Relaxed structures from a DFT study of an N dangling bond (backed by two Si) near the interface of Si3N4 on Si(111)

They can include metastable forms and reference structures, such as a clean host or a free molecule. Learned potentials proposed many of the starting structures, and made any amorphous part.

A periodic cell (H24N83Si172, charge -1), relaxed in HSE06:
279
Lattice="11.5491 0 0 0 13.3358 0 -0.9832 0.6514 26.3475" pbc="T T T"
Si 7.449 6.496 0.429
Si 11.145 6.676 0.411
Si 3.589 6.857 0.556
Si 1.802 10.159 0.628
Si 11.302 0.357 0.679
Si 1.648 3.438 0.658
Si 5.306 3.568 0.71
Si 5.687 10.206 0.71
Si 3.535 0.224 0.772
Si 9.336 10.246 0.913
Si 9.359 3.393 1.013
Si 7.542 0.177 1.111
Si 11.321 8.99 1.217
Si 1.62 5.717 1.271
Si 7.487 8.855 1.372
Si 3.697 9.062 1.418
Si 1.618 12.396 1.448
Si 5.458 5.744 1.504
Si 5.504 12.416 1.532
Si 7.282 2.459 1.598
Si 9.338 5.672 1.582
Si 3.522 2.391 1.654
Si 11.331 2.415 1.758
Si 9.498 12.442 1.76
Si 1.664 5.71 3.717
Si 11.333 9.014 3.693
Si 3.647 9.044 3.789
Si 7.46 8.985 3.777
Si 1.65 12.397 3.831
Si 7.398 2.415 3.939
Si 5.522 5.749 3.872
Si 9.362 5.724 3.921
Si 5.507 12.416 3.876
Si 3.583 2.39 3.974
Si 9.45 12.396 4.049
Si 11.306 2.376 4.056
Si 3.577 4.633 4.649
Si 1.697 7.924 4.551
Si 9.409 7.957 4.617
Si 3.588 11.269 4.586
Si 7.443 11.252 4.583
Si 5.509 1.282 4.736
Si 7.427 4.627 4.702
Si 11.312 4.629 4.672
Si 5.534 7.955 4.665
Si 11.35 11.21 4.665
Si 1.68 1.249 4.753
Si 9.334 1.297 4.761
Si 1.698 7.921 6.939
Si 3.601 11.274 6.937
Si -0.256 4.609 7.032
Si 3.594 4.609 7.032
Si 7.448 4.617 7.049
Si 9.385 7.944 6.981
Si 5.52 7.956 7.02
Si -0.224 11.271 7.011
Si 7.424 11.279 6.963
Si 1.683 1.266 7.096
Si 5.526 1.284 7.078
Si 9.339 1.277 7.106
Si 1.698 10.152 7.722
Si 9.361 10.177 7.71
Si -0.232 6.831 7.764
Si 3.607 6.818 7.808
Si 7.44 6.842 7.788
Si 5.506 10.186 7.791
Si -0.259 13.508 7.847
Si 3.616 13.464 7.801
Si 1.658 3.51 7.853
Si 5.536 3.515 7.868
Si 9.358 3.496 7.872
Si 7.413 13.48 7.883
Si 1.692 10.182 10.046
Si 9.353 10.177 10.034
Si -0.233 6.818 10.11
Si 7.415 6.828 10.137
Si 3.632 13.458 10.134
Si 1.645 3.516 10.231
Si 9.344 3.474 10.247
Si 3.624 6.788 10.175
Si 5.497 10.187 10.159
Si -0.254 13.546 10.217
Si 5.569 3.51 10.254
Si 7.402 13.476 10.272
Si -0.251 9.077 10.721
Si 3.61 2.354 10.837
Si 3.559 9.026 10.847
Si 7.445 9.062 10.84
Si 9.353 5.737 10.872
Si 1.694 12.393 10.887
Si 9.375 12.361 10.892
Si 1.68 5.753 11.016
Si -0.28 2.437 11.127
Si 5.545 5.726 11.112
Si 5.47 12.356 11.12
Si 7.443 2.343 11.172
Si -0.282 9.083 13.01
Si 3.599 2.35 13.135
Si 9.342 5.806 13.19
Si 3.469 9.047 13.163
Si 7.392 9.082 13.16
Si 9.382 12.344 13.212
Si 1.669 12.45 13.223
Si 1.76 5.807 13.406
Si 7.462 2.301 13.645
Si -0.305 2.571 13.563
Si 5.579 5.74 13.555
Si 5.392 12.315 13.556
Si 9.359 8.047 13.881
Si -0.202 11.254 13.902
Si 1.66 1.364 14.038
Si 5.427 8.099 14.019
Si 7.446 11.25 14.017
Si 3.628 4.479 14.089
Si 1.518 8.065 14.088
Si -0.271 5.035 14.21
Si 3.382 11.117 14.192
Si 9.527 1.062 14.305
Si 5.306 1.208 14.346
Si 7.615 4.656 14.328
H 7.63 11.051 15.485
N 9.672 8.225 15.596
N 5.385 8.715 15.639
N 0.15 11.226 15.636
N 1.951 1.44 15.743
N 3.511 3.869 15.686
H 7.043 2.135 15.786
N -0.57 5.874 15.817
N 1.025 8.434 15.804
N 2.997 10.451 15.83
N 9.827 13.557 15.853
N 8.055 4.819 16.018
H 9.355 9.112 15.973
N 4.771 1.22 16.072
H 6.137 8.369 16.229
Si 3.339 2.234 16.313
Si -0.435 7.617 16.322
Si 1.323 10.109 16.338
H 1.532 0.767 16.387
Si 9.679 5.012 16.625
H -0.356 3.185 16.654
Si 4.295 9.57 16.657
Si -0.592 12.389 16.676
N 7.128 2.245 16.794
N 10.205 3.372 16.768
Si 7.07 3.944 17.239
Si 8.739 13.325 17.191
Si 4.005 4.393 17.274
N 7.015 12.992 17.283
Si 5.932 1.142 17.391
N 5.608 4.633 17.475
H 3.234 7.613 17.535
H 8.198 7.897 17.539
H 3.52 12.393 17.614
H 1.981 5.441 17.682
N 5.2 10.559 17.726
N 9.654 11.885 17.658
N 3.659 8.494 17.809
N 0.634 13.05 17.755
N 3.268 2.868 17.889
N 2.927 5.531 18.032
N 0.981 10.407 18.034
N 9.557 5.807 18.148
N 10.841 8.154 18.05
Si 6.59 11.498 18.081
H 0.304 0.56 18.213
Si 9.578 2.699 18.215
N 9.338 1.027 18.403
Si 9.275 7.433 18.405
N 7.836 10.355 18.541
N 3.212 12.142 18.546
N 8.13 3.613 18.61
Si 1.546 11.937 18.741
H 9.94 5.317 18.948
N 5.131 1.42 19.03
H 0.091 3.529 19.029
Si 0.084 9.337 19.054
Si 9.232 11.205 19.14
Si 4.433 11.134 19.234
N -0.64 2.89 19.304
Si 4.439 8.372 19.323
N 6.132 8.11 19.381
Si 3.775 2.564 19.456
N 5.867 12.055 19.529
H 7.315 1.071 19.552
Si 3.076 5.576 19.745
Si 7.348 9.245 19.695
Si 8.683 0.662 19.934
H 1.654 1.757 19.964
N 8.479 7.768 19.995
N 10.338 10.159 20.009
Si 7.74 4.145 20.158
N 3.715 7.115 20.161
Si 5.586 13.584 20.208
N 4.066 4.168 20.257
N 6.587 5.405 20.287
N 4.105 9.78 20.312
N 8.585 12.323 20.3
N 1.191 9.006 20.358
N 2.476 2.001 20.506
N 1.518 6.133 20.475
Si 6.835 7 20.472
N 1.512 11.97 20.478
Si 2.196 7.675 20.829
H 9.093 7.833 20.814
Si 10.388 3.177 20.892
N 9.213 4.452 20.927
N 9.199 1.809 21.122
N 6.729 3.198 21.206
Si 5.493 4.409 21.233
N 7.202 9.938 21.224
N 4.372 12.989 21.321
Si 1.352 10.482 21.382
N 6.625 0.627 21.597
N 0.206 3.948 21.611
Si 0.53 5.573 21.732
Si 7.717 11.565 21.713
Si 2.767 12.515 21.679
Si 10.185 10.125 21.791
Si 7.655 1.978 21.966
N 6.566 7.354 22.14
Si 3.717 9.558 22.1
Si 2.177 2.039 22.224
N 10.569 6.347 22.26
N 2.66 8.129 22.425
N 2.732 10.9 22.362
Si 9.457 5.045 22.483
N 0.132 10.423 22.518
Si 6.612 8.972 22.553
N 9.106 11.213 22.609
Si 5.513 13.156 22.612
N 9.561 8.75 22.756
N 2.402 13.719 22.806
N 5.214 5.008 22.864
N 6.5 11.861 23.008
N 5.066 9.494 23.086
N 3.516 2.68 23.188
N 0.845 2.332 23.266
N 8.056 5.459 23.299
N 1.333 5.613 23.286
Si 6.487 6.107 23.372
N 10.161 3.887 23.567
Si 0.397 4.002 23.581
Si 10.429 7.472 23.555
N 7.938 1.998 23.653
Si 1.828 7.261 23.759
Si 8.891 9.966 23.804
Si 3.362 1.121 24.038
Si 4.46 3.872 23.994
N 5.032 0.604 24.051
N 0.374 8.146 24.091
N 7.278 9.546 24.09
Si 5.913 10.633 24.071
Si 0.189 9.879 24.16
Si 6.464 1.595 24.544
Si 9.289 2.802 24.57
Si 0.708 1.967 24.925
N 5.713 3.049 24.864
H 3.799 7.566 24.896
N 10.18 10.173 24.908
H 2.066 11.065 24.941
Si 8.382 5.68 24.966
N 6.76 6.448 25.137
N 9.691 6.859 25.078
H 6.412 3.722 25.173
N 2.832 7.411 25.157
N 1.157 10.747 25.248
H 4.98 12.264 25.226
N 10.479 1.594 25.334
N 0.737 3.655 25.346
H 3.201 5.369 25.341
H 10.188 11.11 25.289
N 2.244 1.124 25.401
N 3.878 4.619 25.406
N 5.035 11.254 25.372
N 8.553 4.055 25.627
H 7.753 13.357 25.573
N 7.142 0.781 25.835
H 8.15 11.281 25.823

A periodic cell (H24N83Si172, net moment 1 μB), relaxed in HSE06:
279
Lattice="11.5491 0 0 0 13.3358 0 -0.9832 0.6514 26.3475" pbc="T T T"
Si 1.606 3.392 0.484
Si 7.433 6.505 0.452
Si 11.143 6.69 0.473
Si 3.612 6.937 0.569
Si 11.222 0.316 0.73
Si 5.268 3.609 0.684
Si 1.779 10.192 0.657
Si 5.691 10.212 0.71
Si 3.49 0.193 0.768
Si 9.316 10.24 0.924
Si 9.344 3.389 0.992
Si 7.485 0.201 1.148
Si 1.643 5.692 1.186
Si 11.314 9.006 1.26
Si 7.474 8.853 1.388
Si 5.44 5.766 1.519
Si 3.682 9.112 1.455
Si 1.572 12.404 1.493
Si 5.466 12.41 1.544
Si 3.482 2.39 1.563
Si 7.252 2.493 1.6
Si 9.325 5.667 1.592
Si 11.324 2.416 1.714
Si 9.427 12.428 1.795
Si 1.671 5.697 3.667
Si 11.324 9.023 3.715
Si 7.448 8.988 3.79
Si 3.635 9.064 3.814
Si 3.555 2.398 3.909
Si 7.383 2.431 3.938
Si 9.352 5.719 3.93
Si 5.511 5.756 3.883
Si 1.63 12.405 3.864
Si 5.484 12.416 3.885
Si 11.305 2.39 4.023
Si 9.425 12.399 4.076
Si 1.691 7.913 4.534
Si 3.566 4.628 4.632
Si 9.398 7.957 4.619
Si 3.57 11.28 4.613
Si 7.421 11.255 4.597
Si 1.669 1.266 4.745
Si 5.483 1.296 4.706
Si 9.327 1.313 4.744
Si 7.415 4.635 4.714
Si 11.317 4.636 4.653
Si 5.522 7.962 4.674
Si 11.331 11.217 4.684
Si 1.693 7.915 6.928
Si -0.255 4.614 7.019
Si 3.588 4.606 7.02
Si 9.379 7.946 6.983
Si 5.515 7.96 7.027
Si -0.234 11.276 7.023
Si 3.591 11.281 6.956
Si 7.411 11.282 6.972
Si 1.677 1.278 7.09
Si 5.511 1.294 7.057
Si 9.336 1.289 7.092
Si 7.442 4.623 7.056
Si 1.689 10.148 7.718
Si 9.351 10.18 7.711
Si -0.236 6.832 7.759
Si 3.602 6.814 7.801
Si 7.436 6.847 7.791
Si 5.497 10.19 7.799
Si -0.264 13.518 7.84
Si 3.609 13.476 7.8
Si 1.654 3.516 7.852
Si 5.529 3.517 7.862
Si 9.358 3.503 7.865
Si 7.404 13.492 7.864
Si 1.689 10.18 10.041
Si 9.35 10.181 10.034
Si -0.232 6.818 10.107
Si 7.417 6.831 10.139
Si 3.63 13.466 10.133
Si 1.646 3.52 10.229
Si 5.569 3.512 10.248
Si 9.347 3.478 10.243
Si 3.626 6.786 10.17
Si 5.495 10.189 10.162
Si -0.256 13.553 10.212
Si 7.399 13.484 10.258
Si -0.254 9.078 10.715
Si 3.611 2.361 10.837
Si 3.557 9.025 10.836
Si 7.445 9.066 10.838
Si 9.355 5.739 10.871
Si 1.692 12.395 10.877
Si 9.373 12.368 10.883
Si 1.683 5.756 11.013
Si -0.279 2.442 11.123
Si 5.55 5.725 11.108
Si 5.471 12.363 11.112
Si 7.446 2.347 11.164
Si -0.278 9.081 13.004
Si 3.61 2.357 13.134
Si 3.475 9.044 13.15
Si 9.354 5.804 13.191
Si 7.399 9.083 13.155
Si 9.384 12.345 13.206
Si 1.671 12.453 13.214
Si 1.774 5.804 13.402
Si 5.398 12.321 13.548
Si 7.473 2.303 13.64
Si -0.294 2.571 13.56
Si 5.598 5.736 13.552
Si 9.365 8.045 13.877
Si -0.198 11.253 13.892
Si 1.672 1.367 14.033
Si 5.435 8.094 13.999
Si 7.448 11.251 14.012
Si 3.646 4.484 14.092
Si 1.526 8.061 14.075
Si -0.256 5.034 14.205
Si 3.386 11.12 14.172
Si 9.539 1.062 14.3
Si 5.322 1.216 14.34
Si 7.636 4.65 14.338
H 7.63 11.055 15.482
N 9.678 8.217 15.595
N 5.388 8.702 15.619
N 0.15 11.219 15.629
N 1.968 1.448 15.738
N 3.54 3.879 15.694
H 7.116 2.13 15.802
N -0.548 5.869 15.817
N 1.035 8.428 15.794
N 3.002 10.45 15.813
N 9.846 13.575 15.858
N 8.095 4.794 16.03
H 9.371 9.111 15.966
N 4.792 1.235 16.069
H 6.144 8.363 16.208
Si 3.354 2.242 16.309
Si -0.425 7.612 16.311
Si 1.33 10.102 16.32
H 1.542 0.782 16.385
Si 9.716 5.006 16.64
Si 4.306 9.573 16.627
H -0.291 3.187 16.676
Si -0.582 12.392 16.663
N 7.173 2.235 16.813
N 10.284 3.39 16.859
Si 8.767 13.36 17.201
Si 7.115 3.93 17.261
Si 4.038 4.387 17.283
N 7.047 13.007 17.273
Si 5.952 1.147 17.378
N 5.643 4.603 17.506
H 3.242 7.624 17.513
H 8.192 7.897 17.537
H 3.521 12.419 17.579
H 2.011 5.421 17.686
N 5.226 10.567 17.681
N 9.673 11.907 17.67
N 0.653 13.048 17.733
N 3.671 8.503 17.791
N 3.271 2.87 17.891
N 2.952 5.523 18.047
N 10.85 8.153 18.044
N 1 10.394 18.022
Si 6.62 11.502 18.042
H 0.305 0.538 18.212
N 9.568 5.816 18.153
Si 9.649 2.712 18.288
N 9.392 1.037 18.436
Si 9.28 7.443 18.394
N 7.859 10.361 18.533
N 3.224 12.149 18.51
N 8.183 3.613 18.642
Si 1.56 11.927 18.71
H 10.036 5.369 18.931
N 5.138 1.424 19.015
Si 0.096 9.332 19.039
Si 9.251 11.213 19.143
H 0.151 3.513 19.163
Si 4.459 11.152 19.178
Si 4.448 8.379 19.298
N -0.596 2.89 19.436
N 6.139 8.113 19.373
H 7.333 1.076 19.538
Si 3.774 2.551 19.452
N 5.892 12.06 19.485
Si 7.354 9.252 19.678
Si 3.107 5.565 19.756
Si 8.691 0.666 19.943
H 1.653 1.723 19.914
N 8.484 7.779 19.993
N 10.355 10.151 20.006
N 3.72 7.123 20.147
Si 7.801 4.178 20.175
Si 5.586 13.576 20.171
N 4.084 4.151 20.271
N 6.619 5.415 20.292
N 4.132 9.809 20.264
N 8.601 12.326 20.318
N 1.191 8.986 20.357
N 1.515 11.954 20.443
N 2.449 1.978 20.491
Si 6.84 7.014 20.474
N 1.563 6.088 20.565
Si 2.22 7.68 20.836
H 9.087 7.888 20.814
N 9.294 4.531 20.937
Si 10.373 3.154 21.006
N 9.172 1.815 21.154
N 6.785 3.239 21.229
Si 5.52 4.413 21.226
N 7.213 9.931 21.215
N 4.38 12.946 21.268
Si 1.368 10.476 21.371
N 6.573 0.655 21.563
Si 2.775 12.504 21.619
Si 7.751 11.542 21.712
N 0.336 3.9 21.789
Si 10.224 10.09 21.783
Si 0.686 5.557 21.915
Si 7.613 1.96 21.971
Si 3.783 9.648 22.028
N 6.542 7.353 22.145
Si 2.074 1.959 22.203
N 2.746 10.925 22.335
N 2.745 8.255 22.376
Si 9.432 5.021 22.536
Si 6.612 8.975 22.543
N 0.157 10.427 22.521
N -0.813 6.17 22.575
N 9.132 11.153 22.597
Si 5.499 13.139 22.572
N 9.627 8.682 22.755
N 2.431 13.674 22.763
N 5.203 4.989 22.863
N 6.546 11.893 23.003
N 5.092 9.557 23.059
N 0.597 1.9 23.188
N 3.323 2.691 23.242
N 8.069 5.516 23.326
N 1.687 5.918 23.276
N 9.94 3.585 23.39
Si 6.466 6.108 23.388
Si 0.085 3.496 23.479
N 7.801 1.909 23.669
Si 10.5 7.474 23.67
Si 1.992 7.564 23.776
Si 8.914 9.909 23.784
Si 3.301 1.083 24.02
Si 4.357 3.881 23.982
N 4.966 13.911 24.009
N 7.296 9.531 24.076
Si 5.959 10.657 24.067
N 0.436 8.215 24.155
Si 0.191 9.95 24.184
Si 6.341 1.553 24.56
Si 9.116 2.662 24.59
Si 0.591 1.709 24.898
N 5.574 3.007 24.861
N 10.17 10.16 24.909
Si 8.361 5.707 25.009
H 3.925 7.93 24.981
H 2.012 11.218 24.967
N 0.624 3.495 25.148
N 9.688 6.879 25.141
H 6.254 3.685 25.2
N 6.74 6.453 25.153
N 2.961 7.689 25.181
H 4.96 12.255 25.213
H 3.29 5.543 25.303
N 1.122 10.848 25.271
H 10.123 11.089 25.308
N 2.165 0.998 25.38
N 10.353 1.472 25.354
N 3.85 4.704 25.383
N 5.076 11.254 25.377
N 8.549 4.039 25.593
H 7.65 13.353 25.598
H 8.142 11.276 25.834
N 7.065 0.798 25.865

A periodic cell (H24N83Si172, charge +1), relaxed in HSE06:
279
Lattice="11.5491 0 0 0 13.3358 0 -0.9832 0.6514 26.3475" pbc="T T T"
Si 7.457 6.479 0.41
Si 11.148 6.671 0.39
Si 3.588 6.855 0.54
Si 1.649 3.437 0.638
Si 1.806 10.149 0.61
Si 11.286 0.358 0.662
Si 5.301 3.574 0.675
Si 5.694 10.207 0.701
Si 3.523 0.222 0.759
Si 9.336 10.245 0.903
Si 9.355 3.389 1.005
Si 7.538 0.176 1.105
Si 11.331 8.99 1.205
Si 1.635 5.719 1.274
Si 7.501 8.853 1.381
Si 3.718 9.065 1.423
Si 5.48 5.749 1.503
Si 1.62 12.399 1.458
Si 5.505 12.421 1.538
Si 7.289 2.462 1.612
Si 9.362 5.676 1.588
Si 3.542 2.396 1.651
Si 11.353 2.422 1.759
Si 9.503 12.441 1.756
Si 1.666 5.71 3.712
Si 11.335 9.012 3.679
Si 3.647 9.043 3.786
Si 7.462 8.983 3.775
Si 1.646 12.396 3.832
Si 7.397 2.419 3.944
Si 9.363 5.728 3.92
Si 5.524 5.75 3.865
Si 5.503 12.417 3.875
Si 3.585 2.391 3.966
Si 9.448 12.396 4.042
Si 11.303 2.377 4.051
Si 1.702 7.928 4.555
Si 9.42 7.965 4.622
Si 3.592 11.272 4.596
Si 7.448 11.254 4.589
Si 5.517 1.284 4.745
Si 3.585 4.639 4.652
Si 7.435 4.633 4.709
Si 11.322 4.636 4.677
Si 5.543 7.96 4.669
Si 11.354 11.208 4.668
Si 1.689 1.252 4.754
Si 9.339 1.298 4.767
Si 1.697 7.92 6.938
Si 3.599 11.272 6.942
Si -0.256 4.609 7.032
Si 3.595 4.607 7.031
Si 9.385 7.944 6.981
Si 5.521 7.956 7.02
Si -0.227 11.271 7.009
Si 7.422 11.28 6.964
Si 1.683 1.267 7.093
Si 5.524 1.285 7.082
Si 9.339 1.276 7.108
Si 7.448 4.618 7.051
Si 1.702 10.152 7.726
Si 9.364 10.179 7.716
Si -0.227 6.834 7.768
Si 3.612 6.82 7.812
Si 7.445 6.845 7.794
Si 5.511 10.188 7.798
Si 3.621 13.466 7.807
Si 1.663 3.513 7.859
Si 5.541 3.518 7.875
Si 9.363 3.498 7.877
Si -0.253 13.509 7.851
Si 7.418 13.481 7.89
Si 1.691 10.181 10.046
Si 9.349 10.177 10.037
Si -0.235 6.817 10.111
Si 7.411 6.827 10.139
Si 3.631 13.456 10.137
Si 1.643 3.515 10.232
Si 9.342 3.47 10.248
Si 3.623 6.785 10.175
Si 5.495 10.186 10.162
Si -0.255 13.548 10.218
Si 5.568 3.509 10.256
Si 7.398 13.474 10.275
Si -0.247 9.08 10.726
Si 3.613 2.356 10.842
Si 7.449 9.062 10.847
Si 9.357 5.737 10.876
Si 3.562 9.025 10.854
Si 1.697 12.393 10.892
Si 9.38 12.364 10.9
Si 1.682 5.756 11.02
Si -0.277 2.439 11.134
Si 5.547 5.727 11.119
Si 5.473 12.356 11.128
Si 7.447 2.344 11.179
Si -0.291 9.084 13.011
Si 3.595 2.345 13.136
Si 9.334 5.8 13.19
Si 3.462 9.045 13.167
Si 7.386 9.078 13.163
Si 9.375 12.342 13.216
Si 1.668 12.445 13.223
Si 1.756 5.81 13.404
Si 7.457 2.295 13.644
Si -0.308 2.572 13.565
Si 5.574 5.738 13.556
Si 5.388 12.311 13.558
Si 9.361 8.046 13.887
Si -0.199 11.257 13.911
Si 1.663 1.361 14.045
Si 5.426 8.101 14.028
Si 7.447 11.246 14.025
Si 3.631 4.476 14.094
Si 1.517 8.072 14.099
Si -0.268 5.046 14.221
Si 3.384 11.117 14.202
Si 9.535 1.062 14.319
Si 7.618 4.655 14.337
Si 5.308 1.208 14.354
H 7.631 11.051 15.492
N 9.674 8.222 15.595
N 5.385 8.714 15.643
N 0.152 11.229 15.638
N 1.953 1.433 15.745
N 3.509 3.867 15.684
H 7.041 2.131 15.785
N -0.566 5.874 15.819
N 1.025 8.437 15.806
N 2.998 10.451 15.831
N 9.827 13.558 15.856
N 8.06 4.816 16.017
H 9.341 9.098 15.983
N 4.772 1.221 16.07
H 6.138 8.369 16.233
Si 3.338 2.232 16.317
Si -0.434 7.619 16.331
Si 1.324 10.111 16.346
H 1.525 0.769 16.394
Si 9.684 5.008 16.63
H -0.348 3.188 16.663
Si 4.295 9.569 16.665
Si -0.59 12.39 16.686
N 7.13 2.241 16.791
N 10.21 3.369 16.764
Si 7.071 3.94 17.239
Si 8.736 13.323 17.194
Si 4.006 4.394 17.275
N 7.013 12.99 17.283
Si 5.934 1.14 17.395
N 5.61 4.632 17.464
H 3.233 7.61 17.537
H 8.198 7.89 17.536
H 3.522 12.398 17.619
H 1.982 5.441 17.68
N 5.198 10.559 17.73
N 9.653 11.883 17.658
N 3.654 8.494 17.812
N 0.635 13.055 17.758
N 3.268 2.869 17.889
N 2.928 5.532 18.028
N 0.979 10.41 18.037
N 9.564 5.805 18.149
N 10.84 8.155 18.051
Si 6.589 11.497 18.085
H 0.299 0.561 18.219
Si 9.581 2.696 18.213
N 9.34 1.025 18.404
Si 9.274 7.431 18.408
N 7.835 10.354 18.541
N 3.212 12.143 18.549
N 8.133 3.611 18.606
Si 1.546 11.94 18.745
H 9.957 5.318 18.946
N 5.13 1.419 19.029
H 0.101 3.52 19.029
Si 0.083 9.338 19.057
Si 9.231 11.204 19.141
Si 4.432 11.134 19.238
N -0.638 2.888 19.302
Si 4.437 8.371 19.324
N 6.13 8.111 19.379
Si 3.773 2.561 19.455
N 5.867 12.054 19.533
H 7.317 1.07 19.556
Si 3.075 5.576 19.742
Si 7.346 9.245 19.696
Si 8.685 0.66 19.935
H 1.661 1.724 19.962
N 8.477 7.768 19.995
N 10.336 10.158 20.01
Si 7.741 4.145 20.152
N 3.715 7.113 20.162
Si 5.584 13.583 20.209
N 4.063 4.166 20.253
N 6.586 5.404 20.282
N 4.103 9.779 20.315
N 8.585 12.321 20.301
N 1.19 9.006 20.36
N 2.473 1.998 20.504
N 1.515 6.132 20.469
Si 6.833 7 20.466
N 1.511 11.97 20.481
Si 2.195 7.675 20.825
H 9.091 7.831 20.814
Si 10.387 3.173 20.887
N 9.214 4.45 20.922
N 9.2 1.807 21.125
N 6.728 3.197 21.198
Si 5.492 4.406 21.221
N 7.201 9.938 21.227
N 4.37 12.989 21.324
Si 1.35 10.482 21.383
N 6.623 0.626 21.599
N 0.2 3.951 21.617
Si 0.529 5.577 21.725
Si 7.715 11.566 21.713
Si 2.766 12.511 21.679
Si 10.182 10.128 21.788
Si 7.651 1.978 21.959
N 6.564 7.352 22.138
Si 3.715 9.558 22.099
Si 2.172 2.033 22.218
N 10.567 6.348 22.255
N 2.656 8.128 22.425
N 2.73 10.898 22.367
Si 9.457 5.045 22.474
N 0.128 10.424 22.518
Si 6.61 8.969 22.552
N 9.104 11.214 22.612
Si 5.511 13.154 22.612
N 9.559 8.751 22.758
N 2.398 13.716 22.808
N 5.214 5.002 22.858
N 6.498 11.86 23.012
N 5.062 9.489 23.091
N 3.507 2.679 23.189
N 0.837 2.325 23.26
N 8.054 5.455 23.293
N 1.33 5.612 23.284
Si 6.484 6.102 23.358
Si 10.428 7.473 23.546
N 10.156 3.892 23.571
Si 0.392 3.999 23.56
N 7.923 2.01 23.652
Si 1.823 7.261 23.748
Si 8.888 9.966 23.802
Si 3.361 1.12 24.031
Si 4.452 3.875 23.982
N 5.029 0.604 24.055
N 0.369 8.144 24.097
N 7.276 9.542 24.095
Si 5.913 10.63 24.067
Si 0.184 9.877 24.153
Si 6.451 1.603 24.542
Si 9.277 2.803 24.558
Si 0.701 1.964 24.913
N 5.692 3.053 24.883
H 3.782 7.655 24.88
N 10.178 10.176 24.914
H 2.056 11.084 24.92
Si 8.382 5.676 24.952
N 6.759 6.44 25.132
N 9.689 6.855 25.074
H 6.395 3.73 25.173
N 2.832 7.424 25.151
N 1.16 10.744 25.243
H 4.975 12.264 25.219
N 10.47 1.596 25.332
N 0.735 3.653 25.339
H 3.222 5.416 25.317
H 10.189 11.127 25.263
N 2.236 1.124 25.399
N 3.869 4.64 25.389
N 5.039 11.254 25.374
N 8.55 4.056 25.629
H 7.739 13.363 25.562
N 7.141 0.794 25.835
H 8.14 11.28 25.819
